Relaxed structures from a DFT study of interstitial C near the interface of SiO2 on 4H-SiC(11-20)

They can include metastable forms and reference structures, such as a clean host or a free molecule. Learned potentials proposed many of the starting structures, and made any amorphous part.

A periodic cell (C161H8O114Si212, charge +2), relaxed in HSE06:
495
Lattice="10.6618 10.0772 0 -10.6618 10.0772 0 0.455 0.5969 26.1351" pbc="T T T"
C 4.564 7.101 0.641
C -4.25 9.523 0.637
C 6.416 9.568 0.639
Si -7.85 10.236 0.641
Si 2.796 10.227 0.646
C 2.766 12.148 0.571
C -7.829 12.159 0.589
C 8.104 12.215 0.551
Si 4.577 5.204 0.714
C -6.112 7.078 0.672
Si -4.322 7.62 0.677
Si 6.349 7.688 0.715
Si 8.121 10.317 0.745
C -2.483 12.14 0.667
Si -4.269 12.819 0.716
Si 4.578 15.273 0.748
C -0.623 17.298 0.749
Si 1.027 2.636 0.776
C 0.942 4.532 0.794
C -4.323 4.608 0.845
Si -0.73 5.347 0.81
C -0.585 7.214 0.766
C -9.568 9.52 0.786
C 1.079 9.517 0.773
Si -2.543 10.21 0.835
Si 0.984 12.736 0.772
Si 6.331 12.818 0.794
C 0.897 14.614 0.76
C -4.304 14.689 0.761
Si -0.791 15.433 0.765
Si 1.202 7.666 0.901
Si 1.174 17.749 0.903
Si 0.132 0.177 2.246
Si -1.639 2.737 2.155
C 3.699 4.56 2.237
C -3.384 7.111 2.233
C 7.27 7.117 2.247
Si 3.729 7.717 2.248
C -6.98 9.621 2.21
C 3.674 9.624 2.208
C 9.019 9.666 2.248
Si -5.212 10.235 2.17
Si 5.445 10.247 2.177
C -5.168 12.129 2.209
Si -6.947 12.753 2.174
Si -1.623 12.804 2.239
Si 3.673 12.75 2.201
C 3.667 14.629 2.246
C 0.121 2.06 2.269
C -1.631 4.625 2.29
Si -3.408 5.227 2.331
Si 1.922 5.16 2.297
Si -6.943 7.715 2.26
Si -1.598 7.745 2.266
C -1.625 9.626 2.301
Si 0.138 10.231 2.26
C 0.125 12.123 2.266
C 5.439 12.13 2.268
C -1.64 14.696 2.275
Si 1.896 15.243 2.292
Si -3.415 15.308 2.294
Si -1.616 17.856 2.251
C 1.999 7.032 2.382
C 1.981 17.107 2.381
C -4.304 9.619 3.732
C 6.355 9.624 3.735
C -7.855 12.139 3.731
C 8.125 12.168 3.727
Si 1.02 2.679 3.796
C -4.319 4.575 3.825
C 1.026 4.559 3.824
Si -0.743 5.205 3.824
Si 4.581 5.203 3.781
C -6.05 7.098 3.78
C -0.734 7.102 3.805
C 4.617 7.103 3.776
Si -4.282 7.731 3.774
Si 1.045 7.712 3.835
Si 6.381 7.738 3.782
C -9.63 9.611 3.778
C 1.036 9.604 3.785
Si -7.858 10.247 3.756
Si 2.805 10.241 3.766
Si -2.533 10.261 3.804
Si 8.126 10.277 3.773
C 2.791 12.134 3.752
C -2.527 12.156 3.762
Si -4.309 12.762 3.77
Si 1.02 12.757 3.808
Si 6.342 12.764 3.794
C 1.01 14.636 3.819
C -4.311 14.65 3.797
Si -0.754 15.299 3.813
Si 4.571 15.277 3.791
C -0.745 17.196 3.793
Si 1.036 17.799 3.833
Si 0.132 0.167 5.316
C 0.128 2.057 5.323
Si -1.648 2.69 5.297
C -1.645 4.575 5.34
C 3.691 4.572 5.314
Si -3.421 5.205 5.345
Si 1.917 5.199 5.343
C -3.406 7.102 5.315
C 7.254 7.105 5.318
Si -6.963 7.722 5.313
Si -1.635 7.725 5.33
Si 3.702 7.722 5.31
C -6.973 9.611 5.296
C -1.643 9.616 5.324
C 3.692 9.611 5.303
C 9.011 9.626 5.31
Si -5.201 10.243 5.287
Si 0.135 10.24 5.325
Si 5.464 10.245 5.298
C -5.199 12.136 5.299
C 0.127 12.132 5.329
C 5.46 12.137 5.325
Si -6.976 12.76 5.287
Si -1.644 12.771 5.318
Si 3.685 12.76 5.303
C 3.683 14.648 5.323
C -1.645 14.657 5.333
Si -3.42 15.287 5.328
Si 1.911 15.28 5.342
Si -1.639 17.813 5.325
C 1.928 7.095 5.355
C 1.922 17.174 5.353
Si 4.578 5.203 6.848
C -6.077 7.097 6.844
C 4.586 7.097 6.84
Si -4.304 7.723 6.845
Si 6.358 7.726 6.847
C -4.311 9.612 6.83
C 6.349 9.614 6.845
Si -7.867 10.241 6.835
Si 2.799 10.242 6.846
Si 8.124 10.248 6.849
C -7.87 12.135 6.824
C -2.538 12.139 6.846
C 2.794 12.135 6.84
C 8.122 12.14 6.841
Si -4.315 12.761 6.842
Si 1.014 2.682 6.86
C -4.312 4.572 6.872
C 1.021 4.569 6.871
Si -0.753 5.203 6.867
C -0.745 7.099 6.86
Si 1.029 7.722 6.871
C -9.645 9.613 6.855
C 1.023 9.611 6.858
Si -2.536 10.245 6.853
Si 1.019 12.761 6.867
Si 6.347 12.761 6.862
C -4.31 14.649 6.855
C 1.02 14.649 6.872
Si -0.752 15.287 6.862
Si 4.577 15.28 6.859
C -0.748 17.182 6.858
Si 1.028 17.802 6.873
C 0.12 2.059 8.4
Si -1.654 2.684 8.386
C -1.646 4.571 8.394
C 3.685 4.568 8.381
Si -3.42 5.202 8.4
Si 1.911 5.201 8.399
C -3.413 7.097 8.379
C 1.919 7.097 8.398
C 7.248 7.1 8.379
Si -6.97 7.719 8.375
Si -1.64 7.722 8.387
Si 3.691 7.72 8.368
C -6.982 9.607 8.372
C -1.647 9.612 8.384
C 3.684 9.609 8.387
C 9.008 9.614 8.388
Si -5.207 10.239 8.369
Si 0.128 10.244 8.393
Si 5.457 10.243 8.392
C -5.21 12.134 8.374
C 0.125 12.138 8.406
C 5.456 12.136 8.401
Si -6.987 12.756 8.363
Si -1.65 12.763 8.385
Si 3.68 12.758 8.381
C 3.687 14.646 8.394
C -1.643 14.652 8.389
Si -3.417 15.283 8.383
Si 1.914 15.28 8.404
C 1.917 17.175 8.401
Si -1.64 17.804 8.389
Si 0.122 20.321 8.391
Si 1.003 2.682 9.941
C -4.308 4.569 9.939
C 1.021 4.568 9.935
Si -0.753 5.201 9.92
Si 4.577 5.198 9.91
C -6.075 7.09 9.898
C -0.744 7.096 9.916
C 4.587 7.091 9.888
Si -4.301 7.719 9.909
Si 1.025 7.724 9.923
Si 6.359 7.724 9.904
C -9.658 9.615 9.931
C -4.318 9.608 9.906
C 1.013 9.616 9.932
C 6.339 9.612 9.945
Si -7.88 10.234 9.906
Si -2.542 10.239 9.912
Si 2.79 10.239 9.925
Si 8.116 10.242 9.925
C -7.886 12.126 9.889
C -2.547 12.136 9.916
C 2.786 12.13 9.91
C 8.113 12.135 9.927
Si -4.324 12.753 9.91
Si 1.013 12.762 9.949
Si 6.339 12.757 9.943
C -4.31 14.644 9.916
C 1.026 14.649 9.943
Si -0.746 15.283 9.914
Si 4.581 15.275 9.928
C -0.744 17.176 9.923
Si 1.028 17.801 9.931
C 3.684 4.549 11.444
C -3.389 7.1 11.437
C 1.92 7.096 11.448
C 7.269 7.098 11.43
Si -6.963 7.705 11.423
Si -1.621 7.728 11.446
Si 3.69 7.707 11.403
C -6.992 9.594 11.441
C -1.654 9.614 11.444
Si -5.228 10.235 11.433
C -5.233 12.125 11.438
Si -7.006 12.744 11.411
Si -1.662 12.758 11.446
Si 3.666 12.751 11.441
C -1.633 14.65 11.446
Si -3.409 15.277 11.428
C 0.101 2.072 11.503
Si -1.669 2.684 11.463
C -1.638 4.571 11.453
Si -3.414 5.203 11.466
Si 1.915 5.202 11.463
C 3.675 9.596 11.473
C 8.995 9.615 11.464
Si 5.437 10.247 11.493
Si 0.121 10.254 11.468
C 5.441 12.137 11.492
C 0.108 12.154 11.509
C 3.693 14.634 11.467
Si 1.929 15.282 11.475
C 1.924 17.174 11.46
Si -1.618 17.807 11.457
Si 0.111 20.329 11.471
C -6.017 7.034 12.896
C 4.634 7.022 12.868
Si -4.284 7.736 12.946
Si 6.358 7.737 12.924
C -7.937 12.101 12.898
C 2.733 12.107 12.923
Si -0.7 15.298 12.947
Si 1.002 2.713 13.047
C -4.291 4.571 13.025
C 1.066 4.611 13.034
Si 4.576 5.144 12.973
Si -0.728 5.226 12.96
C -0.724 7.108 12.987
Si 1.048 7.741 12.987
C -4.363 9.629 12.971
C 1.002 9.616 13.005
Si -7.903 10.221 12.969
Si -2.581 10.212 12.966
Si 2.771 10.23 13.012
Si 8.075 10.222 12.999
C -2.587 12.109 12.969
C 8.075 12.118 13.002
Si -4.345 12.719 12.973
Si 6.322 12.767 13.042
C -4.309 14.599 12.979
Si 4.591 15.236 13.011
C -0.714 17.179 13.006
Si 1.072 17.818 13.008
C 0.99 19.691 13.006
C 6.295 9.619 13.066
Si 1.015 12.793 13.06
C 1.082 14.693 13.051
Si 3.8 7.679 14.329
Si -3.313 15.304 14.338
Si -1.69 2.732 14.444
C 7.264 7.074 14.404
Si -6.801 7.692 14.389
Si -7.1 12.655 14.406
Si 3.558 12.686 14.444
Si -1.686 12.763 14.416
C -1.638 4.613 14.474
Si -3.39 5.307 14.503
C -3.41 7.168 14.499
C 2.038 7.205 14.499
Si -1.651 7.701 14.51
C -6.944 9.539 14.463
C 3.731 9.509 14.548
C 8.972 9.537 14.475
C -1.68 9.556 14.451
Si 0.03 10.209 14.496
Si 10.687 10.209 14.507
C -5.297 12.134 14.519
C -1.612 14.644 14.459
C 2.076 17.296 14.531
Si -1.653 17.765 14.521
C 0.054 2.033 14.579
C 3.7 4.487 14.564
Si 1.962 5.325 14.567
Si -5.212 10.228 14.559
C 0.058 12.102 14.585
C 5.343 12.141 14.568
C 3.713 14.586 14.605
Si 1.988 15.415 14.6
Si 5.446 10.258 14.681
H -2.174 9.93 15.354
H 8.498 9.924 15.384
H 2.87 12.163 15.642
O 4.628 7.131 15.654
O -5.91 7.294 15.734
H -7.737 12.172 15.65
O -5.009 12.89 15.729
O 0.954 5.066 15.807
O -0.966 6.932 15.832
O 3.058 9.413 15.84
O -7.613 9.524 15.761
O -4.463 9.489 15.817
O 0.561 9.47 15.847
O 0.943 15.153 15.821
O -4.309 15.294 15.833
O -4.249 5.034 15.868
Si -0.653 5.326 15.899
Si 6.205 6.94 15.868
O -2.225 12.398 15.933
O 5.479 12.788 15.861
Si -0.659 15.378 15.907
O -1.032 16.974 15.861
Si 1.799 18.514 15.946
O 0.547 19.535 15.859
O 0.354 2.445 15.954
Si -4.372 7.843 15.971
Si 1.748 8.38 15.954
O 8.476 12.417 15.975
O 0.313 12.512 15.973
Si -5.741 14.341 15.952
Si 4.98 14.367 16.008
O 6.169 9.801 16.112
Si -0.941 2.825 16.927
Si -1.007 12.871 16.919
O -1.052 4.441 17.203
O -1.1 14.489 17.193
O 6.634 7.533 17.272
O 1.567 7.579 17.333
O 1.728 17.744 17.349
O 4.41 4.563 17.425
O -3.735 7.544 17.435
O 4.361 14.632 17.466
Si 6.515 9.137 17.567
O 8.032 9.581 18.094
O -0.877 2.114 18.337
O -1.059 12.15 18.325
O 5.443 9.427 18.71
Si 1.651 7.801 18.93
Si -3.485 8.181 18.916
Si 1.867 17.923 18.938
O -2.045 8.924 18.977
Si 4.573 14.241 19.013
Si -6.049 14.379 19.012
O -7.203 7.992 19.208
O 3.242 8.001 19.155
C 8.501 8.863 19.16
O -4.752 9.16 19.172
O 4.233 12.682 19.247
O 0.602 8.971 19.326
O -6.37 12.844 19.328
O 6.116 14.435 19.42
O -4.51 14.647 19.409
O 0.857 19.118 19.383
O -7.009 10.422 19.623
O 7.834 7.997 19.66
Si 4.254 9.086 19.749
O 3.631 5.255 19.818
O 3.301 10.359 19.841
O 1.465 16.612 19.793
Si -1.222 2.234 19.904
O 1.341 6.515 19.868
Si -6.202 9.07 19.869
Si -1.415 12.26 19.892
Si -0.834 9.284 20.005
O 3.618 15.119 19.956
O -3.456 7.13 20.134
O 7.882 12.617 20.136
Si -0.558 19.434 20.096
O 1.796 12.438 20.165
O -2.944 12.682 20.153
O 1.91 2.214 20.28
Si -7.207 11.854 20.272
Si 3.299 11.877 20.272
O -1.019 10.819 20.463
O 9.883 10.892 20.498
O -0.365 3.348 20.683
O -0.539 13.37 20.662
Si 6.94 13.809 20.667
Si -3.771 13.965 20.68
Si 2.466 5.786 20.792
Si 2.447 15.819 20.809
O 4.789 8.642 21.206
Si 0.941 13.245 21.247
Si 1.087 3.113 21.336
O -2.881 4.923 21.333
O -0.891 8.497 21.405
O -6.01 8.719 21.436
O -2.87 15.047 21.452
O -0.644 18.66 21.491
O 1.774 4.552 21.55
Si -3.45 6.405 21.578
O 1.541 14.707 21.551
O -6.72 11.788 21.807
O 3.748 11.959 21.817
O 5.926 13.294 21.79
O -4.879 13.553 21.776
O 3.131 6.741 21.916
O 3.088 16.743 21.967
O -4.961 6.414 22.165
O 5.757 6.465 22.26
Si 4.514 7.485 22.315
Si -6.205 7.423 22.384
Si -3.412 16.044 22.596
O -2.509 7.06 22.714
Si 5.06 12.291 22.681
Si -5.536 12.408 22.694
O 1.003 12.481 22.699
O -2.355 17.21 22.722
O 1.054 2.365 22.781
Si -1.618 8.391 22.831
Si -1.528 18.554 22.825
O 5.914 10.98 23.017
O -4.431 11.312 23.041
O 8.09 9.664 23.133
O -2.596 9.616 23.195
O 4.399 8.055 23.83
O -6.251 7.908 23.919
Si 7.222 10.754 23.948
O -0.485 8.295 23.99
Si -3.264 10.818 24.026
O 8.06 12.14 23.972
O -6.127 13.016 24.05
Si 0.924 13.375 24.02
O -0.58 13.997 24.043
O -0.438 18.427 24.013
O -0.62 3.777 24.071
O -2.176 12.051 24.144
O 4.586 12.983 24.054
O -3.432 15.36 24.083
Si 0.864 3.155 24.178
O 2.219 4.05 24.379
O 2.293 14.104 24.372
O -3.064 4.581 24.469
Si -2.013 3.326 24.782
Si 3.632 3.685 25.138
Si -1.274 12.948 25.124
Si 3.708 13.727 25.155
Si 3.978 8.394 25.347
Si -6.698 8.354 25.393
Si -0.332 8.957 25.444
O 6.499 10.471 25.405
O -4.1 10.555 25.422
O 4.307 5.112 25.546
Si -2.887 5.802 25.54
O -3.209 7.42 25.488
O 7.532 7.566 25.546
O -6.764 9.991 25.509
O 3.874 10.027 25.498
O 0.528 12.627 25.533
Si -2.94 16.016 25.471
Si -0.348 19.098 25.453
O 0.77 2.459 25.642
O 0.954 9.993 25.568
O -1.508 10.063 25.631
O 9.16 10.151 25.563
H -4.489 12.995 25.624
O 4.342 15.162 25.564
O 0.982 20.054 25.586
O -1.279 5.655 25.713
O 2.494 7.779 25.696
O -1.364 15.668 25.679
O 2.476 17.828 25.72
H 6.013 12.977 25.764
H 1.896 15.608 26.036
H 1.914 5.532 26.056

A periodic cell (C161H8O114Si212, charge +1, net moment 1 μB), relaxed in HSE06:
495
Lattice="10.6618 10.0772 0 -10.6618 10.0772 0 0.455 0.5969 26.1351" pbc="T T T"
C -2.566 12.215 0.532
C 8.102 12.192 0.545
C -4.242 9.522 0.625
Si -7.862 10.228 0.634
Si 2.793 10.241 0.647
C -7.841 12.155 0.595
C 2.813 12.163 0.602
Si 4.554 5.198 0.741
C -6.116 7.084 0.665
C 4.548 7.086 0.693
C -0.619 7.232 0.747
Si -4.321 7.617 0.673
Si 6.326 7.663 0.736
C 6.404 9.543 0.654
Si -2.545 10.283 0.731
Si 8.112 10.296 0.743
Si 4.569 15.276 0.745
C -0.624 17.297 0.734
Si 1.016 2.64 0.777
C 0.932 4.538 0.791
C -4.329 4.599 0.835
Si -0.745 5.358 0.796
C -9.584 9.518 0.77
C 1.073 9.524 0.764
Si 1.016 12.721 0.78
Si -4.343 12.809 0.784
Si 6.329 12.806 0.794
C 0.934 14.614 0.789
C -4.329 14.678 0.831
Si -0.732 15.431 0.811
Si 1.167 7.679 0.909
Si 1.169 17.75 0.902
Si -1.643 2.733 2.15
Si 0.126 0.176 2.24
C -3.394 7.112 2.23
Si -1.619 7.774 2.244
C -6.987 9.619 2.203
C 3.667 9.624 2.212
C -1.649 9.668 2.238
C 9.015 9.66 2.244
Si -5.215 10.222 2.173
Si 5.439 10.242 2.19
Si 0.124 10.253 2.238
Si -6.975 12.746 2.194
Si -1.637 12.819 2.164
Si 3.691 12.753 2.203
Si -1.615 17.854 2.246
C 0.117 2.06 2.269
C -1.637 4.625 2.277
C 3.68 4.554 2.252
Si -3.414 5.228 2.323
Si 1.904 5.166 2.302
C 7.269 7.112 2.252
Si -6.944 7.716 2.257
Si 3.709 7.721 2.278
C -5.205 12.115 2.256
C 0.114 12.139 2.268
C 5.453 12.124 2.278
C 3.682 14.635 2.258
C -1.637 14.707 2.284
Si 1.913 15.245 2.304
Si -3.413 15.309 2.342
C 1.978 7.037 2.387
C 1.98 17.113 2.38
C -4.307 9.62 3.73
C 6.354 9.621 3.737
C -7.87 12.138 3.744
C 2.787 12.141 3.749
C -2.534 12.169 3.721
C 8.13 12.169 3.726
Si 1.009 2.683 3.802
C -4.314 4.577 3.823
C 1.014 4.564 3.826
Si -0.754 5.217 3.815
Si 4.571 5.204 3.795
C -6.051 7.103 3.779
C -0.749 7.12 3.788
C 4.61 7.103 3.789
Si -4.284 7.734 3.774
Si 1.031 7.724 3.837
Si 6.375 7.739 3.79
C -9.634 9.613 3.772
C 1.023 9.614 3.772
Si -7.862 10.246 3.757
Si -2.539 10.275 3.769
Si 2.794 10.25 3.763
Si 8.125 10.277 3.771
Si -4.316 12.76 3.79
Si 1.01 12.762 3.805
Si 6.348 12.766 3.796
C -4.32 14.649 3.821
C 1.015 14.642 3.825
Si -0.748 15.298 3.822
Si 4.578 15.281 3.795
C -0.744 17.196 3.787
Si 1.038 17.801 3.833
Si 0.133 0.171 5.316
C 0.126 2.06 5.329
Si -1.646 2.696 5.297
C -1.644 4.583 5.335
C 3.684 4.574 5.322
Si -3.419 5.211 5.343
Si 1.91 5.205 5.347
C -3.408 7.107 5.313
C 7.255 7.105 5.316
Si -6.961 7.726 5.313
Si -1.64 7.736 5.323
Si 3.695 7.727 5.319
C -6.974 9.614 5.294
C -1.651 9.628 5.302
C 3.686 9.616 5.297
C 9.014 9.627 5.303
Si -5.201 10.244 5.291
Si 0.129 10.248 5.316
Si 5.46 10.249 5.293
C -5.203 12.137 5.314
C 0.123 12.138 5.328
C 5.46 12.141 5.321
Si -6.981 12.761 5.297
Si -1.647 12.773 5.298
Si 3.683 12.764 5.3
C -1.646 14.66 5.334
C 3.687 14.653 5.323
Si -3.421 15.288 5.345
Si 1.915 15.283 5.346
Si -1.637 17.815 5.321
C 1.92 7.101 5.354
C 1.924 17.178 5.351
C -6.074 7.102 6.842
C 4.586 7.101 6.842
Si -4.302 7.728 6.846
Si 6.359 7.729 6.845
C -4.311 9.617 6.831
C 6.351 9.617 6.829
Si -7.864 10.245 6.84
Si 2.795 10.247 6.839
Si -2.537 10.25 6.843
Si 8.126 10.252 6.842
C -7.869 12.139 6.833
C -2.54 12.144 6.833
C 2.792 12.14 6.833
C 8.125 12.145 6.837
C -0.744 17.184 6.849
Si 1.016 2.687 6.866
C -4.308 4.578 6.868
C 1.022 4.575 6.874
Si -0.751 5.211 6.866
Si 4.577 5.206 6.858
C -0.747 7.107 6.854
Si 1.027 7.728 6.875
C -9.641 9.616 6.85
C 1.018 9.617 6.85
Si -4.316 12.763 6.855
Si 1.016 12.765 6.865
Si 6.349 12.767 6.858
C -4.312 14.652 6.864
C 1.022 14.653 6.872
Si -0.75 15.288 6.864
Si 4.581 15.285 6.859
Si 1.031 17.806 6.872
C 0.126 2.065 8.405
Si -1.648 2.691 8.385
C -1.639 4.578 8.392
C 3.688 4.572 8.389
Si -3.413 5.21 8.397
Si 1.915 5.206 8.407
C -3.409 7.104 8.378
C 1.919 7.102 8.4
C 7.254 7.101 8.367
Si -6.964 7.724 8.376
Si -1.637 7.729 8.389
Si 3.694 7.724 8.374
C -6.977 9.612 8.374
C -1.649 9.618 8.377
C 3.683 9.613 8.371
C 9.015 9.618 8.374
Si -5.203 10.244 8.376
Si 0.126 10.249 8.39
Si 5.458 10.247 8.37
C -5.206 12.138 8.387
C 0.124 12.142 8.401
C 5.458 12.141 8.388
Si -6.982 12.761 8.375
Si -1.65 12.766 8.381
Si 3.681 12.763 8.373
C -1.641 14.654 8.386
C 3.691 14.651 8.389
Si -3.416 15.284 8.392
Si 1.918 15.284 8.404
C 1.924 17.179 8.396
Si -1.635 17.807 8.381
Si 0.129 20.326 8.39
C -4.299 4.576 9.93
C 1.03 4.575 9.943
Si -0.743 5.208 9.923
Si 4.584 5.201 9.924
C -6.066 7.096 9.895
C -0.738 7.102 9.918
C 4.593 7.095 9.889
Si -4.293 7.726 9.912
Si 1.031 7.728 9.932
Si 6.367 7.726 9.894
C -9.647 9.62 9.926
C -4.316 9.615 9.912
C 1.011 9.62 9.926
C 6.347 9.616 9.899
Si -7.87 10.241 9.915
Si -2.54 10.245 9.915
Si 2.788 10.242 9.909
Si 8.123 10.247 9.909
C -7.875 12.133 9.901
C -2.545 12.139 9.914
C 2.785 12.134 9.894
C 8.12 12.142 9.919
Si -4.32 12.76 9.931
Si 1.013 12.765 9.945
Si 6.345 12.765 9.929
C -4.304 14.648 9.923
C 1.031 14.652 9.937
Si -0.743 15.284 9.914
Si 4.588 15.281 9.924
C -0.733 17.179 9.906
Si 1.036 17.805 9.927
Si 1.014 2.688 9.95
C -3.378 7.102 11.437
C 7.286 7.099 11.404
Si -6.954 7.711 11.424
Si 3.702 7.711 11.414
C -1.655 9.617 11.447
C 3.677 9.601 11.439
C 9.01 9.62 11.438
Si -5.219 10.247 11.449
Si 5.44 10.252 11.428
Si -6.994 12.753 11.432
Si -1.66 12.764 11.449
Si 3.668 12.757 11.422
C -1.626 14.652 11.44
Si -3.403 15.28 11.447
Si -1.607 17.81 11.439
C 0.113 2.078 11.509
Si -1.657 2.689 11.459
C -1.625 4.577 11.453
C 3.696 4.558 11.459
Si -3.401 5.207 11.46
Si 1.931 5.207 11.478
C 1.93 7.101 11.458
Si -1.609 7.731 11.457
C -6.982 9.601 11.451
Si 0.118 10.254 11.468
C -5.218 12.138 11.47
C 5.444 12.143 11.463
C 0.109 12.154 11.501
C 3.699 14.638 11.454
Si 1.934 15.285 11.47
C 1.936 17.178 11.452
Si 0.122 20.333 11.467
C -6.01 7.033 12.893
C 4.652 7.032 12.876
Si -4.276 7.735 12.948
Si 6.385 7.738 12.897
C 6.306 9.627 12.947
C -7.924 12.11 12.913
C 2.732 12.109 12.894
Si -0.705 15.304 12.949
C -4.281 4.569 13.009
Si -0.708 5.226 12.969
Si 4.601 5.155 13
C -0.704 7.108 13
Si 1.076 7.739 13.013
C -4.355 9.625 12.98
C 0.998 9.614 12.999
Si -7.895 10.23 12.986
Si -2.575 10.22 12.98
Si 2.76 10.231 12.969
Si 8.085 10.224 12.967
C -2.577 12.117 12.976
C 8.085 12.121 12.986
Si -4.33 12.756 13.022
Si 1.016 12.796 13.049
Si 6.332 12.765 13.015
C -4.282 14.639 12.998
C 1.085 14.694 13.038
Si 4.6 15.233 12.999
C -0.697 17.186 12.975
Si 1.08 17.818 13
C 1.002 19.694 12.998
Si 1.019 2.72 13.062
C 1.087 4.619 13.052
Si -1.685 2.724 14.438
C 7.274 7.156 14.414
Si -6.804 7.68 14.389
Si 3.862 7.687 14.368
C 8.989 9.551 14.444
Si -7.085 12.671 14.433
Si 3.566 12.672 14.413
Si -1.68 12.801 14.415
C -1.62 14.681 14.449
C -1.625 4.604 14.474
Si -3.376 5.296 14.49
C -3.399 7.155 14.495
C 2.085 7.207 14.539
Si -1.638 7.694 14.524
C -6.949 9.522 14.483
C 3.713 9.527 14.455
C -1.67 9.55 14.463
Si 0.042 10.205 14.506
Si 5.436 10.235 14.517
Si 10.696 10.213 14.497
C 5.352 12.122 14.526
Si -3.366 15.376 14.457
C 2.075 17.282 14.526
Si -1.631 17.772 14.489
C 0.061 2.033 14.587
C 3.737 4.497 14.6
Si 2 5.326 14.601
Si -5.216 10.217 14.569
C -5.297 12.115 14.554
C 0.065 12.104 14.574
C 3.726 14.571 14.581
Si 1.994 15.401 14.587
H 8.496 9.924 15.349
H -2.165 9.929 15.364
H -7.771 12.157 15.635
H 2.884 12.154 15.614
O -5.907 7.262 15.724
O 4.783 7.284 15.694
O -4.233 5.002 15.849
O 0.965 5.061 15.826
O -0.961 6.913 15.848
Si 6.318 7.854 15.839
O -7.607 9.475 15.79
O -4.463 9.461 15.821
O 3.077 9.494 15.771
O 6.206 9.494 15.761
O -5.156 12.764 15.847
O 5.49 12.752 15.827
O -4.207 15.097 15.828
O 0.962 15.131 15.81
O -0.964 16.988 15.813
O 0.556 19.538 15.848
Si -0.644 5.305 15.909
O 0.575 9.449 15.857
O -2.205 12.405 15.932
Si -0.645 15.381 15.886
O 0.34 2.426 15.975
Si -4.373 7.816 15.96
Si 1.817 8.417 15.97
O 8.463 12.407 15.962
O 0.34 12.501 15.959
Si -5.634 14.348 15.985
Si 4.997 14.333 15.975
Si 1.78 18.485 15.956
Si -0.967 2.795 16.936
Si -0.975 12.871 16.905
O -1.049 4.412 17.213
O 7.098 7.552 17.215
O -1.059 14.482 17.178
O -3.743 7.484 17.422
O 1.779 7.666 17.397
O 4.381 14.598 17.429
O 1.639 17.709 17.357
O 4.484 4.563 17.468
O -0.963 2.054 18.34
O -0.986 12.114 18.298
Si 7.351 8.071 18.711
Si -3.515 8.103 18.91
O 8.664 8.994 18.935
Si 1.78 7.858 19
O -2.064 8.831 18.975
Si 4.581 14.258 18.984
Si -6.019 14.361 19.037
Si 1.741 17.811 18.96
O -7.348 8.008 19.215
O 5.976 8.753 19.173
O -4.809 9.047 19.161
O 0.609 8.919 19.343
O 3.968 12.811 19.296
O 3.31 8.223 19.359
O -6.529 12.889 19.384
O 6.144 14.27 19.361
O -4.475 14.492 19.514
O -1.867 15.985 19.495
O 0.65 18.903 19.468
O -6.946 10.418 19.607
O 1.454 16.452 19.798
C -2.794 16.66 19.751
Si -1.281 2.106 19.918
O 3.785 5.354 19.86
O 1.491 6.55 19.922
Si -6.263 9.002 19.856
Si -1.319 12.169 19.867
O 3.822 15.34 19.887
Si 4.611 8.893 20.011
Si -0.845 9.188 19.994
Si -0.808 19.292 20.037
O -3.496 7.059 20.133
O 4.219 10.429 20.055
O -2.858 12.546 20.14
O 1.769 2.033 20.227
O 7.838 12.499 20.207
Si -7.316 11.806 20.257
O 1.81 11.833 20.336
O -1.009 10.716 20.439
Si 3.428 11.764 20.376
O 9.801 10.749 20.498
O -0.435 3.228 20.707
O -0.384 13.206 20.663
Si -3.756 13.723 20.74
Si 6.932 13.741 20.669
Si 2.544 5.707 20.822
Si 2.518 15.693 20.762
Si 1.039 2.998 21.297
O -2.903 4.88 21.318
Si 1.073 12.932 21.284
O 1.838 14.352 21.334
O 1.802 4.41 21.394
O -0.929 8.41 21.399
O -6.098 8.622 21.417
O -1.129 18.455 21.38
O 4.954 8.259 21.453
Si -3.494 6.353 21.584
O -2.853 14.682 21.687
O -6.958 11.776 21.833
O -4.884 13.237 21.764
O 5.907 13.298 21.81
O 3.7 12.055 21.938
O 3.027 16.615 22.002
O 3.18 6.473 22.109
O -5.003 6.35 22.177
Si -6.271 7.336 22.383
Si 4.57 7.162 22.558
O 5.776 6.061 22.713
O -2.579 7.045 22.725
Si -5.696 12.224 22.703
O 1.038 2.33 22.781
Si -1.671 8.373 22.822
Si 5.048 12.339 22.75
O 0.985 12.355 22.807
Si -3.345 15.703 22.794
Si -1.697 18.404 22.876
O -4.769 10.968 23.038
O 5.869 10.995 23.049
O -2.382 16.944 23.012
O 7.893 9.477 23.214
O -2.626 9.636 23.152
O -6.296 7.869 23.907
O -0.476 18.456 23.942
O 4.434 7.902 23.973
O -0.537 8.291 23.981
Si 7.162 10.707 23.975
Si -3.464 10.751 23.957
O 8.068 12.058 23.971
O -2.655 12.187 23.956
O -0.629 13.866 24.04
O -0.637 3.737 24.058
O -6.14 12.974 24.051
O 4.626 13.045 24.122
Si 0.857 3.135 24.169
Si 0.872 13.214 24.159
O 2.242 14.08 24.34
O -3.093 14.868 24.309
O 2.219 4.03 24.363
O -3.067 4.539 24.467
Si -2.026 3.274 24.772
Si -1.956 13.355 24.804
Si 3.627 3.665 25.141
Si 3.647 13.761 25.159
Si -6.713 8.341 25.382
Si 3.959 8.366 25.427
Si -0.362 8.991 25.418
O -4.167 10.5 25.417
O 6.458 10.465 25.439
Si -0.352 19.086 25.417
O 4.328 5.087 25.549
Si -2.891 5.779 25.527
O -3.213 7.403 25.484
O 7.473 7.473 25.547
O -6.793 9.98 25.495
O 3.864 9.998 25.511
O -1.509 10.145 25.529
O 0.766 2.459 25.642
O 0.961 9.969 25.556
O 9.129 10.108 25.557
O 0.731 12.566 25.641
O 4.287 15.199 25.573
Si -2.881 15.959 25.621
O 0.963 20.057 25.566
O -1.281 5.644 25.693
O 2.473 7.754 25.73
H -4.618 13.02 25.707
O -1.301 15.66 25.718
O 2.459 17.825 25.717
H 6.018 12.957 25.77
H 1.911 5.534 26.055
H 1.915 15.613 26.055
